Relaxed structures from a DFT study of these cases:
- Si on Ga's site with added H near the interface of amorphous HfO2 on amorphous InGaZnO4
- Si on Ga's site near the interface of amorphous HfO2 on amorphous InGaZnO4

They can include metastable forms and reference structures, such as a clean host or a free molecule. Learned potentials proposed many of the starting structures, and made any amorphous part.

A periodic cell (Ga19Hf40In20O160SiZn20, charge +1), relaxed in r2SCAN:
260
Lattice="11 0 0 0 11 0 0 0 26.3517" pbc="T T T"
O 7.899 1.045 0.05
O 6.067 8.399 0.105
In 1.737 9.311 0.235
O 4.381 5.711 0.446
O 5.191 0.091 0.462
Ga 0.882 4.342 0.718
O 3.449 8.264 0.677
In 9.557 2.16 0.896
O 10.384 5.593 0.871
Zn 5.244 2.032 1.004
O 0.224 7.96 1.119
O 7.645 9.782 1.525
Zn 6.985 7.504 1.604
O 7.193 5.431 1.694
In 4.847 9.569 1.817
O 0.754 10.298 1.842
In 1.893 1.046 1.898
In 9.709 9.564 1.854
Zn 7.284 0.609 2.045
O 0.757 2.844 1.98
O 1.847 5.367 1.997
O 3.662 2.162 2.186
Ga 9.01 5.519 2.222
In 3.654 6.593 2.233
O 8.798 7.463 2.299
O 6.639 2.431 2.357
Ga 0.667 6.779 2.481
O 9.273 0.858 2.635
O 9.236 3.67 2.642
O 5.37 7.755 2.795
O 3.21 10.453 2.831
Zn 2.951 3.769 2.913
Zn 6.212 4.22 2.918
O 1.998 7.835 3.141
O 5.853 10.874 3.355
O 4.515 4.862 3.469
O 10.463 5.941 3.638
Ga 1.62 9.626 3.571
Zn 4.242 0.95 3.702
Zn 8.151 2.468 3.846
In 0.111 3.858 3.785
O 10.348 9.302 3.921
O 1.234 0.64 4.08
In 9.128 7.62 4.512
In 10.201 0.393 4.577
O 1.992 4.015 4.603
O 7.66 6.023 4.556
In 5.795 7.219 4.779
Ga 6.849 10.406 4.796
O 3.683 6.792 4.933
O 6.786 3.319 5.022
O 7.307 8.685 4.981
O 8.178 0.706 5.207
O 10.21 2.657 5.2
O 3.741 1.793 5.361
O 2.075 9.449 5.43
In 3.677 4.779 5.557
Ga 7.265 4.848 5.916
Zn 5.45 2.184 6.022
In 2.032 0.657 6.065
Ga 2.977 7.992 6.08
O 5.944 0.132 6.241
O 5.636 5.629 6.362
O 9.915 7.543 6.473
O 10.981 10.759 6.468
O 4.74 8.483 6.664
Zn 0.398 8.817 6.753
Ga 10.645 3.074 6.94
Ga 7.72 0.968 7.063
O 1.79 7.383 7.327
O 8.34 4.944 7.423
Ga 4.838 10.174 7.397
O 0.077 4.773 7.484
O 1.006 1.94 7.609
O 3.303 4.418 7.598
Ga 9.792 6.128 7.583
O 6.484 2.277 7.672
O 3.131 10.809 7.696
O 9.204 2.176 7.757
Zn 5.483 7.017 7.754
O 8.49 10.596 8.03
Zn 1.782 5.587 8.067
In 10.416 0.406 8.396
O 7.106 7.365 8.761
O 0.587 9.574 8.842
In 7.83 3.446 8.9
O 5.802 10.518 8.871
Zn 2.06 2.252 9.146
Ga 4.272 4.45 9.241
In 7.464 9.299 9.244
Ga 2.433 9.981 9.248
O 4.549 6.325 9.292
O 10.208 6.748 9.345
Zn 5.534 1.352 9.394
O 3.986 2.605 9.596
O 3.602 8.735 9.711
O 6.152 4.435 10.014
O 2.376 5.42 10.106
Ga 10.87 8.405 10.08
O 2.198 0.44 10.317
O 7.189 1.929 10.278
O 10.135 0.927 10.392
Ga 3.126 7.156 10.429
In 6.314 6.564 10.544
O 9.012 3.955 10.608
Ga 9.646 5.675 10.748
O 9.207 9.131 10.653
O 1.377 2.759 10.926
O 1.349 7.916 11.093
O 6.431 9.021 11.137
O 5.13 0.602 11.376
In 8.399 0.689 11.373
Zn 0.678 0.56 11.526
In 3.4 1.792 11.572
Ga 1.73 4.421 11.605
O 8.178 6.433 11.579
Zn 6.88 3.365 11.673
O 0.008 5.205 11.897
O 4.625 6.792 11.952
Si 5.733 10.239 11.998
O 3.516 3.902 12.116
In 9.971 3.232 12.44
In 8.667 8.338 12.519
O 0.17 9.881 12.505
O 7.143 10.71 12.834
O 8.069 2.166 12.886
Ga 4.508 5.185 12.858
Ga 1.051 8.287 12.948
O 4.644 9.614 13.002
O 10.87 1.518 13.134
O 6.235 4.504 13.135
O 2.712 0.987 13.361
O 10.403 7.445 13.397
O 2.014 6.659 13.452
Zn 5.472 7.942 13.543
O 1.184 3.884 13.579
Zn 7.799 5.757 13.729
O 7.3 7.633 13.827
O 9.411 4.58 13.986
Zn 10.445 10.719 13.989
Hf 0.241 5.682 14.151
Zn 3.326 10.315 14.238
Hf 1.457 2.108 14.478
Hf 7.286 1.059 14.615
O 4.283 5.526 14.686
O 1.912 8.878 14.65
O 5.579 2.28 15.061
O 8.918 10.942 15.113
Hf 2.972 7.112 15.27
O 4.712 8.171 15.329
Hf 5.667 4.256 15.427
O 0.661 0.296 15.493
O 8.336 2.379 15.745
O 7.347 5.216 15.662
O 1.654 5.629 15.836
O 6.065 10.86 15.767
O 2.858 2.612 15.873
O 0.033 2.753 15.89
O 10.204 6.003 15.916
O 3.331 10.72 16.132
Hf 9.185 4.261 16.208
Hf 9.919 1.141 16.498
Hf 4.505 1.266 16.577
Hf 1.295 9.733 16.749
Hf 5.828 9.044 16.798
O 7.495 8.037 16.927
O 2.376 7.865 17.11
O 10.794 8.248 17.124
O 5.37 4.289 17.344
Hf 1.764 3.348 17.517
Hf 0.59 6.404 17.461
O 10.883 4.318 17.641
O 10.45 10.605 17.729
O 5.078 7.418 17.925
O 5.86 1.491 18.046
O 8.298 4.622 17.957
Hf 9.029 8.739 18.14
Hf 6.745 6.117 18.172
O 9.339 1.967 18.251
O 3.47 2.273 18.283
O 2.189 10.26 18.387
O 5.082 9.942 18.523
O 7.944 10.397 18.508
O 2.107 5.142 18.561
O 1.024 1.994 18.701
Hf 3.539 8.5 19.041
Hf 5.224 3.22 19.18
O 8.119 7.188 19.217
Hf 9.827 3.749 19.3
O 10.58 6.134 19.309
Hf 9.693 0.398 19.614
Hf 2.562 0.842 19.718
O 5.838 5.294 19.708
O 1.662 7.766 19.685
Hf 6.319 0.256 19.757
O 9.996 9.033 19.93
O 6.849 2.503 20.179
O 4.568 1.276 20.383
Hf 1.379 5.768 20.39
O 8.624 4.752 20.52
O 0.53 0.176 20.615
O 3.014 9.927 20.619
O 9.702 2.178 20.732
O 0.404 4.04 20.724
O 4.265 7.594 20.666
O 4.161 3.83 20.801
O 8.127 0.149 20.887
Hf 9.255 6.638 20.934
Hf 0.788 9.132 21.05
O 2.272 2.005 21.398
O 5.998 9.922 21.441
Hf 4.67 5.719 21.61
O 0.153 7.024 21.742
Hf 7.537 3.542 21.76
Hf 0.375 2.23 21.875
O 7.932 7.815 21.86
O 2.546 5.93 21.992
Hf 4.13 2.334 22.339
O 6.513 5.205 22.287
Hf 4.191 9.225 22.272
Hf 7.917 9.77 22.383
O 2.088 8.684 22.596
O 10.098 9.546 22.552
O 4.038 0.221 22.843
O 8.951 5.606 22.848
O 6.164 2.421 22.884
O 5.096 7.381 23.095
O 4.155 4.29 23.221
O 8.728 2.876 23.256
O 0.617 0.809 23.444
O 0.412 3.392 23.517
Hf 1.535 6.965 23.466
Hf 7.249 6.721 23.57
O 8.528 0.106 23.993
O 7.263 8.759 24.103
O 3.272 2.116 24.302
Hf 9.698 4.409 24.353
Hf 10.408 10.412 24.37
O 3.967 9.261 24.513
O 6.132 0.299 24.564
Hf 7.322 1.982 24.582
O 0.093 6.016 24.59
O 2.954 6.339 24.706
Hf 4.133 0.237 24.878
O 5.897 5.834 24.895
O 0.623 8.618 24.88
Hf 1.209 2.058 24.999
Hf 4.008 4.345 25.191
O 8.495 6.346 25.249
Hf 4.584 7.412 25.334
O 8.241 3.602 25.609
O 5.577 3.062 25.732
Hf 7.279 10.014 25.785
O 10.801 0.798 25.91
O 10.752 3.335 25.921
Hf 10.16 7.269 25.867
O 9.31 9.245 25.894
O 2.263 3.686 26.009
O 2.385 0.379 26.108
Zn 6.853 4.815 26.253

A periodic cell (Ga19Hf40In20O160SiZn20, charge +1), relaxed in r2SCAN:
260
Lattice="11 0 0 0 11 0 0 0 26.3517" pbc="T T T"
O 7.807 1.074 0.081
O 5.995 8.386 0.128
In 1.677 9.312 0.243
O 4.346 5.698 0.426
O 5.159 0.056 0.462
Ga 0.787 4.344 0.703
O 3.393 8.264 0.665
O 10.285 5.577 0.842
In 9.474 2.14 0.923
Zn 5.214 2.002 0.989
O 0.159 7.941 1.134
Zn 6.916 7.465 1.595
O 7.567 9.791 1.553
O 7.114 5.399 1.732
In 4.83 9.549 1.841
In 1.831 1.042 1.889
In 9.637 9.526 1.88
O 0.693 10.283 1.859
O 0.683 2.832 1.958
O 1.784 5.37 1.967
Zn 7.214 0.56 2.189
O 3.605 2.159 2.156
Ga 8.944 5.497 2.216
In 3.613 6.591 2.192
O 8.716 7.437 2.314
O 6.527 2.356 2.421
Ga 0.628 6.783 2.503
O 9.169 3.653 2.644
O 9.195 0.861 2.71
Zn 2.9 3.782 2.841
O 5.324 7.728 2.804
O 3.182 10.476 2.776
Zn 6.187 4.163 2.99
O 1.974 7.828 3.138
O 4.466 4.86 3.454
O 5.804 10.802 3.543
O 10.418 5.922 3.631
Ga 1.643 9.631 3.557
Zn 4.238 0.979 3.661
In 0.054 3.829 3.771
Zn 8.153 2.423 3.9
O 10.262 9.254 3.941
O 1.187 0.601 4.092
O 1.949 3.962 4.543
In 9.063 7.575 4.537
In 10.148 0.32 4.619
O 7.64 5.946 4.618
In 5.781 7.136 4.776
O 6.759 3.288 5.014
O 3.684 6.821 4.958
Ga 6.739 10.329 5.033
O 7.245 8.609 5.058
O 10.161 2.578 5.162
O 8.111 0.614 5.33
O 3.793 1.723 5.382
O 2.161 9.476 5.387
In 3.611 4.789 5.489
In 2.072 0.584 6.048
Ga 7.219 4.774 5.997
Zn 5.465 2.13 6.076
Ga 3.016 8.034 6.115
O 5.589 5.575 6.389
O 9.809 7.517 6.524
O 10.966 10.663 6.489
O 5.999 10.96 6.652
O 4.756 8.448 6.802
Zn 0.345 8.756 6.752
Ga 10.688 2.961 6.888
Ga 7.752 0.909 7.191
O 1.706 7.385 7.206
O 0.011 4.705 7.318
O 3.083 4.431 7.456
O 8.273 4.912 7.524
O 1.049 1.858 7.576
O 6.569 2.337 7.638
Ga 9.751 6.045 7.561
O 9.283 2.062 7.749
Ga 4.78 10.047 7.743
O 3.083 10.763 7.734
Zn 5.47 6.935 7.824
Zn 1.611 5.63 7.951
O 8.497 10.484 8.132
In 10.468 0.309 8.428
O 0.656 9.479 8.878
In 8.083 3.346 9.039
O 6.994 7.322 8.986
Ga 3.846 4.431 9.141
Zn 2.078 2.01 9.158
Zn 5.657 1.721 9.315
O 4.694 6.031 9.34
O 10.364 6.631 9.292
Ga 2.457 9.893 9.301
O 3.638 8.535 9.361
In 7.928 9.019 9.388
O 5.237 10.716 9.449
O 3.953 2.643 9.522
O 7.469 1.623 10.047
O 2.328 5.406 9.964
Ga 0.118 8.213 10.113
O 6.479 4.093 10.242
O 2.384 0.357 10.391
O 10.293 0.79 10.411
Ga 3.282 7.093 10.42
O 9.493 3.855 10.523
In 6.434 6.107 10.638
Ga 9.817 5.636 10.781
O 9.518 8.868 10.76
O 1.511 2.693 10.932
O 1.627 7.908 11.134
O 6.992 9.896 11.098
Si 5.471 10.544 11.097
In 8.512 0.469 11.375
Zn 0.804 0.509 11.568
O 5.4 1.13 11.616
In 3.451 1.894 11.646
Ga 1.755 4.399 11.565
O 8.326 6.343 11.585
Zn 6.639 2.967 11.838
O 4.674 6.809 11.834
O 0.213 5.377 11.931
O 3.586 4.061 12.009
O 4.566 9.687 12.106
In 9.925 3.153 12.477
O 0.618 9.953 12.696
O 8.056 2.062 12.848
In 8.862 8.413 12.756
Ga 4.405 5.356 12.97
O 6.15 4.519 13.121
Ga 1.29 8.304 13.062
Zn 5.494 8.322 13.115
O 0 1.554 13.184
O 8.629 10.484 13.21
O 2.936 0.97 13.46
O 1.361 3.908 13.515
O 10.611 7.495 13.467
Zn 7.793 5.749 13.571
O 2.232 6.735 13.607
O 7.178 7.608 13.572
O 9.499 4.611 13.918
Zn 10.554 10.747 14.041
Hf 0.441 5.681 14.139
Zn 3.407 10.253 14.324
Hf 1.6 2.124 14.455
Hf 7.783 0.899 14.705
O 4.361 5.6 14.801
O 4.585 8.537 14.832
O 1.938 8.92 14.939
O 5.901 2.23 15.104
Hf 5.78 4.232 15.305
O 6.619 10.592 15.536
O 9.389 0.008 15.567
O 7.415 5.266 15.574
Hf 3.147 7.192 15.592
O 0.974 0.42 15.67
O 8.688 2.417 15.772
O 3.039 2.795 15.79
O 0.307 2.958 15.826
O 10.285 6.046 15.821
O 1.734 5.597 15.945
Hf 9.23 4.346 16.118
O 4.029 10.767 16.148
Hf 4.596 1.56 16.56
Hf 5.612 9.228 16.593
Hf 10.317 1.371 16.77
Hf 1.014 9.68 16.814
O 7.209 8.022 17.043
O 5.46 4.207 17.247
O 10.508 8.242 17.161
O 4.503 7.511 17.274
O 2.044 7.864 17.251
Hf 1.819 3.536 17.373
Hf 0.467 6.435 17.465
O 10.814 4.336 17.643
O 8.289 4.732 17.892
O 10.468 10.648 17.937
Hf 6.787 6.101 18.019
O 5.834 1.467 18.079
Hf 8.824 8.783 18.192
O 2.259 10.308 18.205
O 1.01 1.95 18.311
O 3.446 2.442 18.268
O 9.286 2.023 18.387
O 2.034 5.242 18.59
O 5.12 9.782 18.578
O 7.873 10.479 18.62
Hf 3.374 8.56 18.954
Hf 5.214 3.305 19.177
O 8.017 7.181 19.215
Hf 9.759 3.836 19.334
O 10.492 6.138 19.328
O 5.695 5.426 19.528
Hf 2.482 0.9 19.608
Hf 9.513 0.459 19.703
Hf 6.189 0.192 19.774
O 1.518 7.861 19.751
O 9.826 8.952 20.004
O 6.798 2.627 20.2
O 4.484 1.299 20.34
Hf 1.292 5.83 20.396
O 8.515 4.825 20.492
O 0.42 0.242 20.567
O 4.153 7.631 20.558
O 2.895 10.006 20.553
O 0.374 4.041 20.679
O 9.593 2.265 20.834
O 4.13 3.886 20.777
Hf 9.165 6.711 20.927
O 7.965 0.218 20.995
Hf 0.644 9.193 21.076
O 2.198 2.042 21.303
Hf 4.582 5.79 21.546
O 5.887 9.9 21.464
Hf 7.513 3.59 21.799
O 0.049 7.029 21.787
Hf 0.318 2.261 21.887
O 7.846 7.847 21.896
O 2.473 5.985 21.991
O 6.414 5.257 22.21
Hf 4.063 9.253 22.222
Hf 4.06 2.372 22.298
Hf 7.796 9.798 22.445
O 1.977 8.731 22.584
O 9.996 9.59 22.57
O 3.941 0.247 22.819
O 8.828 5.554 22.84
O 6.085 2.475 22.888
O 4.973 7.402 23.042
O 4.053 4.316 23.188
O 8.645 2.875 23.34
O 0.536 0.82 23.445
O 0.341 3.414 23.522
Hf 1.449 6.998 23.468
Hf 7.158 6.722 23.553
O 8.435 0.087 24.059
O 7.126 8.761 24.138
O 3.186 2.141 24.273
Hf 9.59 4.432 24.402
Hf 10.324 10.426 24.403
O 3.884 9.28 24.488
O 6.046 0.329 24.557
Hf 7.213 2.033 24.622
O 0.013 6.033 24.587
O 2.873 6.362 24.717
Hf 4.052 0.255 24.849
O 5.806 5.843 24.854
O 0.543 8.633 24.893
Hf 1.126 2.069 24.996
Hf 3.908 4.356 25.151
O 8.422 6.371 25.225
Hf 4.515 7.441 25.3
O 5.477 3.065 25.726
O 8.119 3.659 25.654
Hf 7.186 10.046 25.812
O 10.736 0.793 25.933
O 10.65 3.317 25.921
Hf 10.083 7.277 25.873
O 9.227 9.246 25.927
O 2.168 3.706 25.988
O 2.321 0.389 26.101
Zn 6.689 4.841 26.287

A periodic cell (Ga19Hf40In20O160SiZn20, charge +1), relaxed in r2SCAN:
260
Lattice="11 0 0 0 11 0 0 0 26.3517" pbc="T T T"
O 7.861 1.054 0.064
O 6.028 8.422 0.141
In 1.699 9.339 0.239
O 4.383 5.718 0.431
O 5.145 0.119 0.48
Ga 0.882 4.341 0.722
O 3.416 8.288 0.66
In 9.523 2.188 0.864
O 10.398 5.627 0.889
Zn 5.197 2.057 0.995
O 0.18 7.992 1.137
O 7.633 9.799 1.545
Zn 6.931 7.518 1.635
O 7.163 5.46 1.68
In 4.809 9.589 1.827
In 1.886 1.056 1.92
In 9.682 9.557 1.875
O 0.729 10.314 1.885
Zn 7.236 0.638 2.029
O 0.74 2.847 1.993
O 1.827 5.362 2.023
O 3.647 2.18 2.242
Ga 8.987 5.536 2.191
In 3.612 6.615 2.159
O 6.588 2.482 2.345
O 8.749 7.467 2.33
Ga 0.634 6.787 2.482
O 9.217 3.706 2.618
O 9.216 0.938 2.657
O 5.289 7.765 2.838
Zn 2.955 3.81 2.947
Zn 6.144 4.27 2.884
O 3.193 10.45 2.906
O 1.985 7.835 3.132
O 5.84 10.905 3.362
O 4.492 4.952 3.528
Ga 1.59 9.614 3.6
O 10.432 5.961 3.651
Zn 4.226 0.968 3.751
Zn 8.106 2.506 3.788
In 0.083 3.885 3.775
O 10.272 9.326 3.976
O 1.232 0.611 4.126
In 9.038 7.6 4.514
In 10.172 0.47 4.554
O 1.963 3.95 4.631
O 7.559 6.008 4.6
In 5.659 7.149 4.805
Ga 6.838 10.379 4.789
O 6.786 3.266 5.047
O 7.215 8.639 4.979
O 3.505 6.724 5.148
O 8.171 0.651 5.247
O 10.186 2.707 5.209
O 3.726 1.797 5.446
O 1.871 9.328 5.512
In 3.587 4.706 5.663
Ga 7.219 4.802 5.942
Zn 5.485 2.144 6.041
In 1.99 0.681 6.113
O 5.918 0.122 6.223
Ga 2.93 8.018 6.243
O 5.557 5.516 6.425
O 9.94 7.505 6.457
O 10.909 10.918 6.495
Zn 0.132 8.994 6.6
O 4.754 8.45 6.652
Ga 10.645 3.13 6.944
Ga 7.767 0.934 7.089
O 8.335 4.891 7.421
Ga 4.866 10.148 7.363
O 0.106 4.852 7.475
O 1.035 2.007 7.611
Ga 9.718 6.131 7.628
O 6.51 2.208 7.709
O 3.152 4.383 7.748
O 3.083 10.612 7.668
O 9.228 2.203 7.783
Zn 5.559 6.991 7.755
O 2.115 7.671 7.883
O 8.474 10.621 8.165
Zn 1.721 5.724 8.278
In 10.409 0.475 8.488
O 7.201 7.32 8.684
O 0.426 9.536 8.762
Zn 2.244 2.734 8.863
In 7.808 3.396 8.948
Ga 2.284 9.463 8.929
O 5.779 10.4 8.873
Ga 4.347 4.508 9.305
O 4.527 6.393 9.292
Zn 5.555 1.238 9.41
O 10.215 6.679 9.377
In 7.454 9.244 9.382
O 4.101 2.623 9.543
O 6.176 4.478 10.018
O 3.756 8.846 10.005
Ga 10.821 8.365 10.094
O 2.378 5.373 10.176
O 7.121 1.867 10.369
O 10.199 0.999 10.463
O 8.968 3.908 10.638
In 6.396 6.607 10.568
Ga 3.177 7.068 10.591
O 2.356 10.787 10.556
O 9.253 9.126 10.658
O 1.588 2.625 10.772
Ga 9.632 5.631 10.81
O 1.408 7.932 10.988
Si 3.754 10.086 11.139
O 4.798 0.34 11.189
O 6.589 8.639 11.258
In 8.411 0.601 11.382
In 3.484 1.93 11.541
Zn 0.767 0.57 11.555
Ga 1.723 4.301 11.639
Zn 6.868 3.369 11.726
O 8.213 6.357 11.681
O 0.013 5.08 11.878
O 4.556 6.749 11.91
O 3.588 3.949 12.075
In 9.843 3.194 12.522
In 8.498 8.423 12.559
O 3.766 9.362 12.586
O 0.323 9.947 12.584
O 7.971 2.142 12.91
Ga 4.508 5.234 12.926
Ga 1.064 8.312 12.94
Zn 5.459 8.314 13.091
O 8.161 10.515 13.089
O 10.875 1.552 13.172
O 6.221 4.523 13.157
O 2.748 1.03 13.279
O 10.409 7.425 13.28
O 2.038 6.704 13.419
O 1.286 3.894 13.54
Zn 7.753 5.841 13.754
O 7.104 7.648 13.863
O 9.413 4.61 14
Zn 10.303 10.715 13.96
Hf 0.257 5.706 14.111
Zn 3.195 10.274 14.22
Hf 1.514 2.101 14.462
Hf 7.503 0.968 14.666
O 4.272 5.507 14.738
O 1.791 8.837 14.765
O 4.656 8.334 15.047
O 5.725 2.258 15.062
Hf 3.011 7.15 15.251
Hf 5.697 4.229 15.406
O 9.063 10.912 15.441
O 0.754 0.334 15.526
O 8.515 2.381 15.731
O 7.358 5.226 15.688
O 6.147 10.838 15.705
O 2.959 2.631 15.819
O 1.663 5.646 15.804
O 0.178 2.833 15.882
O 10.227 6.039 15.885
O 3.424 10.721 16.065
Hf 9.213 4.298 16.198
Hf 4.579 1.266 16.512
Hf 10.103 1.207 16.607
Hf 5.8 9.002 16.619
Hf 1.274 9.717 16.736
O 7.506 8.091 16.893
O 2.402 7.856 17.115
O 10.795 8.255 17.144
O 5.409 4.251 17.33
Hf 1.804 3.367 17.443
Hf 0.614 6.41 17.431
O 10.894 4.337 17.634
O 5.045 7.362 17.724
O 10.509 10.609 17.833
O 5.877 1.456 18.033
O 8.318 4.642 17.958
Hf 6.746 6.109 18.111
Hf 9.024 8.77 18.124
O 9.354 2.003 18.31
O 3.491 2.285 18.251
O 2.276 10.25 18.333
O 5.151 9.868 18.448
O 2.123 5.152 18.534
O 1.045 1.944 18.55
O 7.998 10.435 18.579
Hf 3.565 8.496 18.961
Hf 5.233 3.209 19.15
O 8.103 7.196 19.168
Hf 9.836 3.813 19.308
O 10.594 6.111 19.307
Hf 9.655 0.443 19.647
Hf 6.313 0.219 19.722
Hf 2.566 0.842 19.651
O 5.834 5.309 19.665
O 1.672 7.772 19.657
O 9.977 8.887 19.973
O 6.857 2.509 20.157
O 4.568 1.261 20.349
Hf 1.397 5.77 20.358
O 8.638 4.803 20.543
O 0.511 0.17 20.589
O 4.284 7.584 20.597
O 3.012 9.921 20.585
O 0.457 4.02 20.695
O 9.687 2.226 20.774
O 4.176 3.826 20.778
O 8.1 0.178 20.936
Hf 9.263 6.727 20.888
Hf 0.804 9.117 21.004
O 2.275 1.989 21.354
O 5.979 9.909 21.418
Hf 4.685 5.723 21.562
Hf 7.548 3.536 21.728
O 0.173 7.024 21.734
Hf 0.39 2.239 21.866
O 7.895 7.834 21.852
O 2.562 5.941 21.971
Hf 4.18 9.229 22.227
Hf 4.128 2.328 22.305
O 6.518 5.201 22.269
Hf 7.888 9.784 22.397
O 2.077 8.695 22.581
O 10.05 9.557 22.566
O 4.033 0.222 22.827
O 6.16 2.417 22.869
O 8.968 5.659 22.86
O 5.077 7.384 23.063
O 4.149 4.283 23.198
O 8.703 2.906 23.272
O 0.608 0.816 23.447
Hf 1.539 6.966 23.433
O 0.405 3.402 23.51
Hf 7.254 6.719 23.543
O 8.498 0.119 24.019
O 7.23 8.755 24.124
O 3.248 2.114 24.284
Hf 9.689 4.433 24.34
Hf 10.389 10.425 24.36
O 3.956 9.267 24.495
O 6.107 0.305 24.578
Hf 7.295 1.997 24.577
O 0.104 6.031 24.591
O 2.958 6.345 24.697
Hf 4.111 0.24 24.861
O 5.893 5.851 24.876
O 0.608 8.643 24.882
Hf 1.195 2.072 24.996
Hf 3.997 4.357 25.159
O 8.495 6.344 25.262
Hf 4.584 7.433 25.293
O 8.244 3.6 25.633
O 5.562 3.077 25.721
Hf 7.267 10.02 25.791
O 10.779 0.822 25.915
O 10.752 3.367 25.919
Hf 10.157 7.284 25.851
O 9.291 9.254 25.9
O 2.269 3.687 26.018
O 2.368 0.393 26.13
Zn 6.848 4.834 26.232
